Relaxed point defects in Ga2S3 (R-3m)

Each is one defect in a periodic cell, named by the atoms that it adds and removes. Nearby atoms may have rearranged, and its site needn't be the most stable one. Unless it was free, the lattice is the bulk crystal's, which may come from another functional.

One interstitial S atom (Ga24S37, charge -2), relaxed in r2SCAN+rVV10:
61
Lattice="-5.2902 9.1628 0 -7.0535 2.0362 -8.7533 -10.5803 -6.1085 0" pbc="T T T"
S -10.231 2.156 -8.73
S -15.659 -1.024 -8.645
S -12.253 -0.589 -8.556
S -14.15 8.222 -8.582
S -10.628 6.105 -7.955
Ga -17.532 -2.049 -7.274
Ga -17.671 4.081 -7.327
Ga -15.835 0.968 -7.213
Ga -21.206 4.1 -7.216
Ga -15.823 7.156 -7.163
Ga -8.937 0.949 -7.102
Ga -14.07 3.988 -7.086
Ga -14.157 -2.084 -7.04
Ga -12.328 0.772 -6.684
Ga -10.516 4.197 -6.516
Ga -12.197 7.013 -6.386
Ga -9.002 7.023 -6.406
S -15.917 3.045 -6.103
S -17.6 -0.048 -5.995
S -19.437 3.112 -5.993
S -8.663 3.068 -5.954
S -17.599 6.095 -5.99
S -15.886 -3.115 -5.902
S -12.339 2.961 -5.942
S -14.119 5.975 -5.887
S -12.304 9.215 -5.913
S -14.227 -0.039 -5.778
S -10.487 -0.078 -5.688
S -10.57 6.035 -4.994
S -15.842 4.87 -3.181
S -7.322 1.973 -3.05
S -14.006 2.141 -3.144
S -12.45 -1.011 -3.044
S -10.604 2.062 -2.959
S -8.831 -1.157 -2.93
S -3.501 2.05 -2.84
S -5.317 4.934 -2.765
S -7.006 8.107 -2.783
S -5.245 -0.96 -2.67
S -12.336 5.156 -2.684
S -8.803 5.219 -2.653
Ga -10.681 -2.253 -2.259
Ga -15.681 0.992 -2.068
Ga -5.449 1.175 -2.009
Ga -12.354 0.987 -1.826
Ga -14.146 4.023 -1.763
Ga -14.027 -2.059 -1.71
Ga -8.982 0.819 -1.739
Ga -7.19 3.877 -1.708
Ga -10.572 3.984 -1.702
Ga -1.701 1.026 -1.637
Ga -7.045 -1.973 -1.518
Ga -8.694 7.24 -1.341
S -11.779 -3.062 -0.41
S -14.156 0.552 -0.345
S -10.696 0.234 -0.177
S -5.818 2.631 -0.209
S -7.4 -0.083 -0.097
S -8.989 3.313 -0.054
S -10.342 -5.902 -0.045
S -12.236 3.287 -0.001

One interstitial Ga atom (Ga25S36, charge +1), loosely relaxed in r2SCAN+rVV10:
61
Lattice="-5.2902 9.1628 0 -7.0535 2.0362 -8.7533 -10.5803 -6.1085 0" pbc="T T T"
S -14.104 1.668 -8.685
S -17.636 1.684 -8.639
S -10.633 2.343 -8.602
S -7.215 1.812 -8.511
S -13.853 7.806 -8.512
Ga -17.595 4.163 -7.159
Ga -12.406 0.979 -7.115
Ga -14.242 -2.106 -7.032
Ga -17.611 -2.047 -7.022
Ga -15.826 1.09 -7.044
Ga -14.179 4.127 -7.001
Ga -15.81 7.325 -7.014
Ga -10.63 10.07 -6.983
Ga -19.034 1.165 -6.857
Ga -8.666 1.106 -6.825
Ga -10.638 3.662 -6.699
Ga -12.636 7.216 -6.637
S -10.586 6.052 -6.498
S -17.617 6.202 -6.046
S -15.896 -3.162 -5.87
S -14.125 -0.091 -5.922
S -10.521 0.147 -5.882
S -15.922 3.071 -5.894
S -17.499 -0.088 -5.79
S -12.54 2.972 -5.762
S -19.321 3.131 -5.843
S -8.73 3.114 -5.663
S -14.275 6.031 -5.687
S -6.994 -0.014 -5.595
S -3.514 1.965 -3.057
S -12.306 -0.787 -3.049
S -10.668 2.097 -2.951
S -7.025 2.073 -2.978
S -10.676 -3.984 -2.935
S -12.197 5.255 -2.907
S -5.424 5.297 -2.919
S -8.915 -0.946 -2.753
S -5.343 -0.938 -2.809
S -14.244 2.243 -2.8
S -8.782 4.989 -2.794
S -7.137 8.129 -2.566
Ga -14.136 -1.964 -2.505
Ga -14.086 4.361 -1.991
Ga -8.837 1.209 -1.919
Ga -10.782 -1.933 -1.751
Ga -12.469 1.216 -1.756
Ga -8.983 7.029 -1.823
Ga -7.155 -1.941 -1.66
Ga -5.263 1.116 -1.747
Ga -6.958 4.045 -1.668
Ga -1.824 1.103 -1.641
Ga -10.602 4.044 -1.633
Ga -5.254 7.2 -1.477
S -8.6 -3.465 -0.054
S -11.985 -3.254 -0.071
S -8.822 2.681 -0.066
S -5.65 2.757 -0.084
Ga -3.539 3.988 -0.119
S -13.964 0.328 -0.023
S -12.072 2.96 -0.041
S -10.139 6.157 -0.006

One interstitial Ga atom (Ga25S36, charge +2, atomic moments summing to 0.7 μB), loosely relaxed in r2SCAN+rVV10:
61
Lattice="-5.2902 9.1628 0 -7.0535 2.0362 -8.7533 -10.5803 -6.1085 0" pbc="T T T"
S -14.09 1.627 -8.708
S -15.732 4.643 -8.738
S -17.683 1.662 -8.615
S -10.617 2.318 -8.635
S -13.813 7.817 -8.543
S -7.157 1.771 -8.386
Ga -12.413 0.947 -7.136
Ga -17.564 4.172 -7.1
Ga -14.256 -2.176 -7.041
Ga -17.564 -2.101 -7.041
Ga -15.842 1.073 -7.039
Ga -14.23 4.099 -6.958
Ga -15.82 7.321 -6.996
Ga -10.703 10.06 -6.873
Ga -19.026 1.143 -6.781
Ga -8.656 1.1 -6.73
Ga -10.633 3.639 -6.74
Ga -12.623 7.208 -6.657
S -10.57 6.047 -6.485
S -14.132 -0.13 -5.961
S -17.607 6.207 -6
S -10.541 0.15 -5.875
S -15.883 -3.167 -5.789
S -17.495 -0.138 -5.789
S -15.955 3.016 -5.832
S -12.557 2.968 -5.809
S -19.347 3.138 -5.847
S -8.734 3.138 -5.66
S -14.27 6.034 -5.711
S -7.02 -0.071 -5.509
S -12.286 -0.752 -3.072
S -3.548 2 -3.129
S -10.684 -3.948 -3.005
S -7.018 2.08 -2.98
S -10.659 2.135 -2.907
S -12.258 5.301 -2.889
S -5.439 5.317 -2.946
S -8.946 -0.906 -2.764
S -5.291 -0.923 -2.838
S -14.243 2.263 -2.766
S -8.783 4.995 -2.776
Ga -14.137 -1.916 -2.696
S -7.109 8.143 -2.547
Ga -14.15 4.383 -1.982
Ga -8.819 1.234 -1.914
Ga -10.79 -1.931 -1.752
Ga -7.139 -1.854 -1.751
Ga -5.254 1.122 -1.753
Ga -1.868 1.158 -1.78
Ga -8.961 7.042 -1.795
Ga -12.462 1.238 -1.739
Ga -6.953 4.046 -1.657
Ga -10.658 4.132 -1.665
Ga -5.253 7.187 -1.457
S -12.072 -3.279 -0.169
S -5.527 2.817 -0.152
S -13.966 0.275 -0.076
Ga -3.509 4.015 -0.128
S -8.732 -3.529 -0.018
S -11.981 3.005 -0.01
S -10.12 6.128 0.001

Ga in place of one S atom (Ga25S35, charge -1), relaxed in r2SCAN+rVV10:
60
Lattice="-5.2902 9.1628 0 -7.0535 2.0362 -8.7533 -10.5803 -6.1085 0" pbc="T T T"
S -16.287 5.421 -8.704
S -11.861 5.365 -8.725
S -19.678 5.492 -8.731
S -19.096 -0.735 -8.556
S -7.294 2.168 -8.647
S -14.122 2.448 -8.393
Ga -12.371 1.055 -7.201
Ga -12.324 7.065 -7.163
Ga -8.694 1.066 -7.084
Ga -21.101 4.033 -7.144
Ga -17.5 4.054 -7.096
Ga -10.675 4.078 -7.077
Ga -15.769 1.039 -7.027
Ga -7.221 4.058 -6.987
Ga -15.994 7.011 -7.026
Ga -14.25 -2.136 -6.911
Ga -8.746 6.958 -6.802
Ga -14.104 3.841 -6.558
S -10.525 -0.034 -6.166
S -19.332 3.03 -6.028
S -14.114 6.038 -6.025
S -12.304 9.081 -5.985
S -16.025 -3.145 -5.874
S -14.005 -0.053 -5.938
S -12.432 -3.081 -5.823
S -17.478 -0.037 -5.785
S -8.94 3.031 -5.847
S -10.595 6.077 -5.804
S -12.215 2.943 -5.742
S -16.001 2.993 -5.674
S -3.281 1.941 -3.073
S -5.215 5.063 -3.072
S -10.677 8.112 -3.127
S -8.919 -1.175 -2.962
S -10.822 1.964 -3.016
S -8.865 5.01 -3.041
S -14.158 1.974 -2.903
S -12.288 5.056 -2.897
S -7.109 8 -2.822
S -10.538 -4.184 -2.663
S -12.329 -1.178 -2.737
Ga -4.99 0.883 -1.975
Ga -9.014 7.015 -1.972
Ga -9.12 0.857 -1.924
Ga -10.536 3.909 -1.868
Ga -3.628 3.874 -1.94
Ga -7.066 -2.095 -1.789
Ga -13.983 3.941 -1.81
Ga -7.031 4.326 -1.759
Ga -12.411 0.844 -1.687
Ga -5.258 6.949 -1.713
Ga -1.743 0.801 -1.65
Ga -7.054 1.964 -1.647
Ga -10.512 -2.166 -1.54
S -5.228 -2.589 -0.214
S -10.554 0.348 -0.106
S -3.538 0.316 -0.115
S -14.069 0.355 -0.081
S -6.847 6.05 -0.137
S -8.666 -2.603 -0.018

Ge in place of one Ga atom (Ga23GeS36, charge +1), loosely relaxed in r2SCAN+rVV10:
60
Lattice="-5.2902 9.1628 0 -7.0535 2.0362 -8.7533 -10.5803 -6.1085 0" pbc="T T T"
S -17.174 -3.786 -8.665
S -18.95 -0.737 -8.665
S -20.816 2.17 -8.723
S -17.126 2.282 -8.72
S -10.213 2.367 -8.731
S -15.367 -0.797 -8.609
S -12.002 -0.818 -8.593
S -13.656 2.31 -8.592
S -15.361 5.345 -8.623
S -11.952 5.441 -8.493
Ga -17.597 4.094 -7.182
Ga -19.347 1.033 -7.056
Ga -8.809 1.044 -7.147
Ga -21.146 4.112 -7.068
Ga -17.574 -1.999 -7.016
Ga -15.795 1.021 -7.039
Ga -12.301 0.986 -6.963
Ge -14.045 4.092 -7.02
Ga -10.513 4.104 -7.005
Ga -15.857 7.164 -7.026
Ga -14.105 -1.938 -6.888
Ga -12.188 7.014 -6.724
S -19.307 3.127 -5.986
S -12.286 9.163 -5.961
S -10.437 0.039 -5.864
S -17.513 0.072 -5.872
S -8.711 3.048 -5.906
S -15.757 3.137 -5.901
S -17.584 6.116 -5.936
S -15.804 -3.025 -5.829
S -14.024 0.102 -5.756
S -12.259 3.122 -5.833
S -14.052 6.09 -5.774
S -10.349 6.1 -5.721
S -7.42 8.054 -3.057
S -10.85 1.849 -3.043
S -10.911 -4.216 -2.925
S -9.081 -1.262 -2.897
S -12.633 -1.084 -2.881
S -7.303 1.8 -2.894
S -14.379 1.885 -2.899
S -12.654 4.925 -2.914
S -5.576 4.923 -2.855
S -3.874 2.052 -2.79
S -9.071 4.953 -2.814
S -5.486 -1.23 -2.742
Ga -5.661 7.039 -1.987
Ga -10.924 -2.175 -1.871
Ga -9.128 0.813 -1.949
Ga -2.125 0.88 -1.93
Ga -7.33 3.837 -1.868
Ga -14.446 3.917 -1.872
Ga -10.87 3.86 -1.94
Ga -7.292 -2.24 -1.791
Ga -5.505 0.822 -1.768
Ga -12.572 0.995 -1.711
Ga -3.77 4.134 -1.614
Ga -8.879 6.94 -1.57
S -11.91 3.136 -0.074
S -6.84 6.519 -0.115

Ge in place of one Ga atom (Ga23GeS36, charge -1), loosely relaxed in r2SCAN+rVV10:
60
Lattice="-5.2902 9.1628 0 -7.0535 2.0362 -8.7533 -10.5803 -6.1085 0" pbc="T T T"
S -17.866 1.626 -8.669
S -7.521 1.837 -8.714
S -19.393 4.728 -8.737
S -14.557 7.987 -8.728
S -10.893 8.276 -8.651
Ga -17.568 -2.114 -7.107
Ga -14.133 -1.863 -7.11
Ga -12.362 1.119 -7.145
Ga -10.494 4.1 -7.073
Ga -17.599 4.239 -7.1
Ge -14.088 4.156 -7.134
Ga -12.196 7.123 -7.054
Ga -15.847 1.208 -6.987
Ga -21.013 3.924 -7.038
Ga -15.699 7.255 -6.87
Ga -19.139 1.041 -6.819
Ga -8.631 1.054 -6.834
S -15.757 -3.134 -6.001
S -12.284 -2.895 -6.004
S -17.415 -0.113 -5.871
S -14.065 0.104 -5.913
S -10.556 0.174 -5.944
S -12.277 3.127 -5.927
S -10.406 6.143 -5.932
S -19.229 3.085 -5.811
S -8.751 3.116 -5.844
S -15.883 3.178 -5.836
S -13.977 6.161 -5.816
S -12.247 9.137 -5.767
S -10.536 2.033 -2.95
S -3.458 2.09 -2.957
S -10.569 8.039 -3.007
S -10.673 -3.942 -2.931
S -8.845 -0.985 -2.873
S -12.273 5.123 -2.947
S -8.796 5.071 -2.873
S -6.938 2.069 -2.765
S -14.114 2.178 -2.797
S -5.291 5.229 -2.811
S -7.05 8.174 -2.832
S -12.462 -0.94 -2.738
Ga -5.121 0.912 -1.992
Ga -14.104 4.294 -1.948
Ga -12.307 -5.036 -1.695
Ga -7 -1.995 -1.735
Ga -10.589 -1.929 -1.725
Ga -12.259 1.145 -1.743
Ga -8.73 1.081 -1.737
Ga -10.522 4.06 -1.702
Ga -8.771 7.133 -1.728
Ga -15.801 1.134 -1.633
Ga -3.616 4.039 -1.618
Ga -6.985 4.186 -1.632
S -4.007 -0.071 -0.153
S -9.034 -3.501 -0.075
S -5.655 -3.153 -0.073
S -9.054 2.876 -0.126
S -7.425 -0.25 -0.045
S -1.984 2.787 -0.022
S -5.273 3.286 -0.035

Ge in place of one Ga atom (Ga23GeS36, atomic moments summing to 0.7 μB), loosely relaxed in r2SCAN+rVV10:
60
Lattice="-5.2902 9.1628 0 -7.0535 2.0362 -8.7533 -10.5803 -6.1085 0" pbc="T T T"
S -15.636 5.396 -8.751
S -17.208 -3.824 -8.709
S -19.015 -0.771 -8.721
S -12.011 -0.817 -8.721
S -20.824 2.14 -8.743
S -13.69 2.077 -8.731
S -12.176 5.454 -8.686
S -15.426 -0.912 -8.579
Ga -17.693 4 -7.127
Ga -7.077 4.043 -7.054
Ga -21.196 4.061 -7.07
Ge -14.115 4.076 -7.07
Ga -15.979 7.091 -7.061
Ga -8.878 7.06 -7.06
Ga -12.426 0.942 -7.012
Ga -8.862 0.933 -7.042
Ga -15.893 0.955 -7.028
Ga -10.623 3.969 -6.994
Ga -12.361 6.975 -6.887
Ga -14.257 -1.963 -6.798
S -17.711 6.09 -5.955
S -17.627 0.001 -5.881
S -10.58 -0.027 -5.895
S -19.396 3.023 -5.945
S -8.78 2.97 -5.922
S -15.85 3.087 -5.922
S -12.322 9.078 -5.945
S -15.929 -3.099 -5.79
S -12.354 3.02 -5.839
S -10.521 5.996 -5.849
S -14.182 6.101 -5.811
S -14.113 0.079 -5.724
S -10.698 1.957 -2.978
S -7.261 8.186 -2.998
S -10.761 -4.081 -2.859
S -12.492 -0.976 -2.87
S -14.268 1.993 -2.855
S -8.882 4.98 -2.881
S -5.464 5.07 -2.874
S -10.62 7.99 -2.872
S -8.876 -1.239 -2.835
S -7.143 1.87 -2.775
S -3.745 2.147 -2.84
S -12.422 5.002 -2.732
Ga -9.006 0.847 -1.941
Ga -1.997 1.031 -1.878
Ga -5.542 7.147 -1.895
Ga -10.786 -2.005 -1.778
Ga -14.29 4.046 -1.805
Ga -5.297 0.807 -1.734
Ga -12.475 1.095 -1.676
Ga -10.597 3.91 -1.711
Ga -7.125 3.916 -1.728
Ga -8.823 6.957 -1.716
Ga -7.06 -2.102 -1.585
Ga -3.68 4.205 -1.647
S -6.841 6.562 -0.083
S -10.063 0.135 -0.021
S -3.243 0.408 -0.033
S -11.974 2.989 -0.043

Cl in place of one S atom (ClGa24S35, charge +1), loosely relaxed in r2SCAN+rVV10:
60
Lattice="-5.2902 9.1628 0 -7.0535 2.0362 -8.7533 -10.5803 -6.1085 0" pbc="T T T"
S -17.543 2.324 -8.703
S -20.949 2.367 -8.742
S -19.125 5.362 -8.71
S -15.436 -0.676 -8.618
S -11.927 -0.609 -8.599
S -13.757 8.496 -8.629
Ga -17.668 -2.114 -7.153
Ga -12.397 7.037 -7.179
Ga -19.367 0.929 -7.124
Ga -15.959 7.019 -7.073
Ga -14.161 -2.132 -7.032
Ga -14.184 3.901 -6.98
Ga -17.766 3.991 -7.049
Ga -10.588 10.039 -6.984
Ga -15.85 0.846 -6.856
Ga -10.55 3.841 -6.889
Ga -12.239 0.743 -6.704
Ga -8.708 0.737 -6.732
S -10.582 5.965 -6.101
S -14.083 5.974 -6.028
S -15.892 -3.154 -5.948
S -17.657 -0.134 -5.882
S -19.387 2.904 -5.85
S -15.909 2.941 -5.891
S -12.357 2.885 -5.898
S -8.717 2.887 -5.912
S -17.627 6.016 -5.883
S -14.064 -0.155 -5.713
S -10.456 -0.226 -5.656
S -12.193 8.941 -5.746
S -5.54 5.219 -3.058
S -3.709 1.955 -3.026
Cl -7.194 2.119 -2.988
S -16.009 5.04 -3.021
S -12.519 -1.002 -2.887
S -14.183 1.97 -2.895
S -8.971 5.085 -2.909
S -8.955 -1.05 -2.802
S -10.607 1.955 -2.826
S -12.431 5.008 -2.813
S -7.211 8.131 -2.752
S -5.499 -0.968 -2.735
Ga -3.821 4.039 -2.131
Ga -10.782 -2.135 -1.916
Ga -14.267 3.99 -1.864
Ga -7.216 -2.148 -1.765
Ga -1.881 1.056 -1.781
Ga -9.013 7.058 -1.823
Ga -12.391 0.973 -1.658
Ga -10.597 3.933 -1.672
Ga -7.121 4.12 -1.721
Ga -5.344 7.097 -1.711
Ga -8.933 0.898 -1.551
Ga -5.155 0.987 -1.467
S -5.17 3.457 -0.33
S -10.324 -5.776 -0.093
S -11.946 -2.79 -0.051
S -7.012 0.555 -0.138
S -8.694 3.421 -0.12
S -3.357 0.489 -0.017

Cl in place of one S atom (ClGa24S35, charge +1), relaxed in HSE06:
60
Lattice="-5.2902 9.1628 0 -7.0535 2.0362 -8.7533 -10.5803 -6.1085 0" pbc="T T T"
S -10.678 2.277 -8.739
S -21.115 2.571 -8.714
S -7.454 2.096 -8.622
S -13.802 7.88 -8.495
Ga -12.302 0.973 -7.275
Ga -15.765 0.796 -7.217
Ga -17.55 -2.055 -7.052
Ga -19.38 0.956 -7.109
Ga -17.461 3.926 -7.146
Ga -10.568 4.031 -7.121
Ga -15.742 7.308 -7.064
Ga -14.031 -2.283 -6.898
Ga -13.985 4.105 -6.921
Ga -8.667 1.205 -6.799
Ga -10.49 10.019 -6.83
Ga -12.495 7.194 -6.715
S -13.999 -0.182 -6.086
S -15.714 2.867 -6.114
S -17.601 0.019 -5.969
S -12.298 2.945 -5.958
S -17.443 5.992 -6.04
S -10.657 6.106 -6.012
S -15.873 -3.161 -5.888
S -10.501 0.141 -5.939
S -19.235 2.974 -5.903
S -8.796 3.27 -5.838
S -14.218 6.049 -5.75
S -7.019 0.046 -5.667
S -12.286 -0.977 -2.954
S -5.225 -0.876 -3.004
S -8.983 -0.897 -2.94
Cl -7.116 1.947 -2.924
S -3.487 1.928 -2.888
S -10.757 2.146 -2.935
S -12.245 5.292 -2.897
S -14.138 2.125 -2.835
S -8.704 4.897 -2.839
S -15.918 4.952 -2.799
S -7.032 7.952 -2.695
S -5.219 5.051 -2.64
Ga -7.096 -1.783 -2.056
Ga -8.941 6.97 -1.969
Ga -13.952 -2.136 -1.947
Ga -10.635 -2.145 -1.813
Ga -13.945 4.197 -1.814
Ga -12.398 1.002 -1.746
Ga -9.107 1.088 -1.713
Ga -1.798 0.832 -1.643
Ga -5.195 0.985 -1.58
Ga -10.585 4.071 -1.626
Ga -5.162 7.144 -1.544
Ga -7.017 4.163 -1.401
S -7.093 -0.459 -0.18
S -8.952 2.905 -0.192
S -9.32 -2.973 -0.06
S -10.768 0.256 -0.079
S -5.739 2.706 -0.086
S -2.147 3.399 -0.08
S -12.414 3.605 -0.076
S -10.04 6.216 -0.077

Sb in place of one S atom (Ga24S35Sb, charge -1), loosely relaxed in r2SCAN+rVV10:
60
Lattice="-5.2902 9.1628 0 -7.0535 2.0362 -8.7533 -10.5803 -6.1085 0" pbc="T T T"
S -18.988 -1.029 -8.683
S -15.561 -0.981 -8.663
S -17.337 1.964 -8.733
Sb -22.537 4.63 -8.713
S -18.98 5.248 -8.715
S -17.228 8.312 -8.677
S -15.497 4.828 -8.611
S -13.891 7.781 -8.452
Ga -10.662 4.093 -7.261
Ga -19.391 1.025 -7.245
Ga -14.163 -2.094 -7.06
Ga -15.896 0.939 -7.112
Ga -12.451 0.916 -7.082
Ga -17.613 4.162 -7.087
Ga -8.764 1.245 -6.962
Ga -15.78 7.297 -6.978
Ga -14.27 4.125 -6.776
Ga -7.193 4.232 -6.843
Ga -12.573 7.218 -6.623
Ga -10.679 10.159 -6.563
S -12.375 3.065 -6.084
S -10.638 6.166 -6.106
S -19.36 3.044 -5.982
S -14.126 -0.036 -5.865
S -10.535 0.193 -5.896
S -17.573 6.194 -5.926
S -15.964 -2.936 -5.816
S -17.689 0.137 -5.827
S -15.981 2.975 -5.85
S -8.985 3.241 -5.825
S -14.234 6.072 -5.571
S -7.195 0.053 -5.52
S -14.084 2.06 -3.192
S -12.325 -1.186 -3.105
S -3.651 2.071 -3.121
S -7.236 8.025 -3.027
S -10.704 -4.12 -2.85
S -5.37 -1.011 -2.924
S -5.437 5.095 -2.851
S -8.888 -1.043 -2.801
S -10.641 1.95 -2.785
S -7.144 2.076 -2.807
S -12.434 5.146 -2.806
S -8.889 5.007 -2.632
Ga -12.514 0.83 -2.062
Ga -2.011 0.959 -2.065
Ga -15.9 1.116 -2.085
Ga -14.184 -2.004 -1.859
Ga -5.348 1.06 -1.755
Ga -14.207 4.015 -1.826
Ga -10.764 4.021 -1.758
Ga -10.683 -2.022 -1.689
Ga -8.997 7.181 -1.726
Ga -7.135 -1.945 -1.607
Ga -8.855 1.006 -1.604
Ga -7.089 4.051 -1.474
S -13.654 -0.201 -0.288
S -3.119 0.112 -0.193
S -4.944 2.9 -0.243
S -6.754 -0.148 -0.075

Sb in place of one S atom (Ga24S35Sb, charge +1), loosely relaxed in r2SCAN+rVV10:
60
Lattice="-5.2902 9.1628 0 -7.0535 2.0362 -8.7533 -10.5803 -6.1085 0" pbc="T T T"
S -18.187 1.806 -8.745
S -10.872 1.82 -8.681
S -14.208 2.498 -8.654
S -17.631 7.895 -8.728
Sb -17.544 -3.562 -8.588
S -19.725 5.079 -8.254
Ga -12.247 7.165 -7.411
Ga -10.423 4.129 -7.185
Ga -15.811 7.064 -7.23
Ga -15.62 0.961 -7.074
Ga -17.626 4.178 -6.973
Ga -13.946 -2.146 -6.941
Ga -8.631 1.142 -6.894
Ga -19.137 1.085 -6.815
Ga -12.04 1.075 -6.821
Ga -14.031 3.901 -6.804
Ga -6.858 3.909 -6.383
Ga -10.294 10.25 -6.43
S -10.447 6.212 -6.158
S -13.937 6.06 -6.139
S -13.868 0 -5.952
S -10.308 -0.118 -5.944
S -15.886 2.949 -5.886
S -12.204 9.099 -5.925
S -17.412 -0.012 -5.84
S -12.111 3.145 -5.824
S -17.444 6.131 -5.782
S -8.88 3.094 -5.68
S -19.125 2.994 -5.582
S -15.603 -2.991 -5.379
S -14.045 1.985 -3.177
S -5.397 5.119 -3.184
S -15.811 5.307 -3.205
S -3.791 1.855 -3.077
S -9.049 5.206 -2.971
S -12.481 -1.199 -2.842
S -8.988 -0.817 -2.808
S -7.092 2.171 -2.76
S -12.437 5.015 -2.803
S -5.499 -1.011 -2.709
S -10.793 1.985 -2.709
S -7.114 8.158 -2.625
Ga -12.371 -4.861 -2.364
Ga -15.767 0.976 -2.106
Ga -3.779 3.921 -2.09
Ga -14.323 3.962 -2.117
Ga -7.198 4.316 -2.024
Ga -7.322 -2.08 -1.86
Ga -12.54 0.813 -1.678
Ga -10.605 -2.008 -1.578
Ga -8.838 1.195 -1.639
Ga -10.608 4.08 -1.631
Ga -5.394 0.99 -1.472
Ga -9.032 7.11 -1.526
S -14.529 0.461 -0.268
S -1.558 2.312 -0.284
S -4.784 3.118 -0.166
S -7.186 5.716 -0.162
S -8.672 -2.656 -0.045
S -9.267 2.891 -0.017

Sb in place of one S atom (Ga24S35Sb, charge +3), loosely relaxed in r2SCAN+rVV10:
60
Lattice="-5.2902 9.1628 0 -7.0535 2.0362 -8.7533 -10.5803 -6.1085 0" pbc="T T T"
S -11.336 1.607 -8.62
S -14.855 7.695 -8.611
Ga -9.347 0.706 -8.057
Sb -7.141 1.976 -7.943
Ga -18.427 1.566 -6.851
Ga -9.6 4.565 -6.864
Ga -13.064 4.669 -6.859
Ga -11.421 7.714 -6.861
Ga -16.594 -1.384 -6.812
Ga -14.88 1.608 -6.847
Ga -20.074 4.626 -6.813
Ga -16.623 4.629 -6.845
Ga -13.099 -1.46 -6.748
Ga -11.499 1.553 -6.358
Ga -14.977 7.589 -6.35
S -6.166 0.661 -6.025
S -7.788 3.485 -6.026
S -14.828 3.653 -5.853
S -9.629 6.649 -5.91
S -14.891 -2.501 -5.811
S -16.661 0.625 -5.791
S -18.364 3.571 -5.793
S -9.604 0.569 -5.663
S -11.345 3.706 -5.704
S -13.038 6.638 -5.699
S -11.506 -2.62 -5.614
S -13.312 0.502 -5.618
S -7.716 1.648 -3.062
S -4.229 1.694 -3.053
S -5.946 4.659 -3.054
S -9.437 -1.371 -2.975
S -11.199 1.675 -2.975
S -12.828 4.808 -2.992
S -12.977 -1.382 -2.908
S -5.807 -1.353 -2.867
S -14.659 1.782 -2.947
S -16.36 4.738 -2.949
S -9.365 4.812 -2.863
S -7.659 7.801 -2.398
Ga -2.39 0.879 -2.08
Ga -5.73 6.656 -2.075
Ga -5.999 0.709 -1.857
Ga -7.674 3.604 -1.862
Ga -7.663 -2.325 -1.787
Ga -9.443 0.659 -1.797
Ga -11.133 3.687 -1.781
Ga -4.158 3.712 -1.8
Ga -14.5 3.841 -1.845
Ga -11.165 -2.355 -1.744
Ga -12.909 0.666 -1.739
Ga -9.602 6.677 -1.455
S -9.432 -3.361 -0.294
S -11.238 -0.386 -0.286
S -7.681 -0.349 -0.294
S -2.387 2.525 -0.329
S -12.917 2.667 -0.294
S -9.429 2.683 -0.295
S -5.912 2.689 -0.342
S -4.302 5.824 -0.328
S -11.333 5.672 -0.204

Sb in place of one S atom (Ga24S35Sb, atomic moments summing to 0.6 μB), loosely relaxed in r2SCAN+rVV10:
60
Lattice="-5.2902 9.1628 0 -7.0535 2.0362 -8.7533 -10.5803 -6.1085 0" pbc="T T T"
S -19.008 -0.964 -8.658
S -15.592 -1.009 -8.66
S -17.344 1.962 -8.726
S -18.939 5.248 -8.665
S -11.941 -0.848 -8.633
S -15.452 4.836 -8.6
S -13.859 7.793 -8.409
Ga -10.627 4.105 -7.258
Ga -19.382 1.086 -7.244
Ga -14.134 -2.084 -7.076
Ga -15.907 0.946 -7.115
Ga -12.442 0.916 -7.076
Ga -8.802 1.161 -6.96
Ga -17.619 4.199 -7.01
Ga -15.774 7.296 -6.941
Ga -7.171 4.304 -6.836
Ga -14.255 4.143 -6.739
Ga -12.566 7.2 -6.576
Ga -10.716 10.193 -6.433
S -12.342 3.074 -6.102
S -10.604 6.176 -6.115
S -12.281 -2.945 -5.873
S -14.135 -0.029 -5.88
S -19.373 3.058 -5.942
S -8.933 3.204 -5.88
S -15.956 -2.899 -5.822
S -17.691 0.176 -5.796
S -10.556 0.181 -5.832
S -15.98 2.985 -5.85
S -7.241 0.059 -5.48
S -14.228 6.076 -5.518
S -14.084 2.061 -3.32
S -3.659 1.999 -3.154
S -7.273 7.997 -3.095
S -12.356 -1.232 -3.044
S -5.376 -1.037 -2.913
S -5.474 5.024 -2.891
S -10.684 -4.127 -2.808
S -8.898 -1.044 -2.804
S -10.629 1.949 -2.803
S -7.184 2.092 -2.822
S -12.428 5.133 -2.799
S -8.904 5.014 -2.614
Ga -15.906 1.086 -2.285
Ga -12.525 0.849 -2.152
Ga -1.988 0.908 -2.11
Ga -3.644 4.035 -1.921
Ga -5.41 1.058 -1.815
Ga -14.183 3.973 -1.838
Ga -10.767 4.001 -1.755
Ga -8.999 7.191 -1.687
Ga -10.654 -2.019 -1.64
Ga -7.156 -1.956 -1.603
Ga -8.866 0.999 -1.59
Ga -7.134 4.054 -1.456
S -13.686 -0.001 -0.312
S -4.881 2.882 -0.268
S -2.984 0.043 -0.173
S -6.744 -0.156 -0.093
Sb -15.327 2.367 -0.054
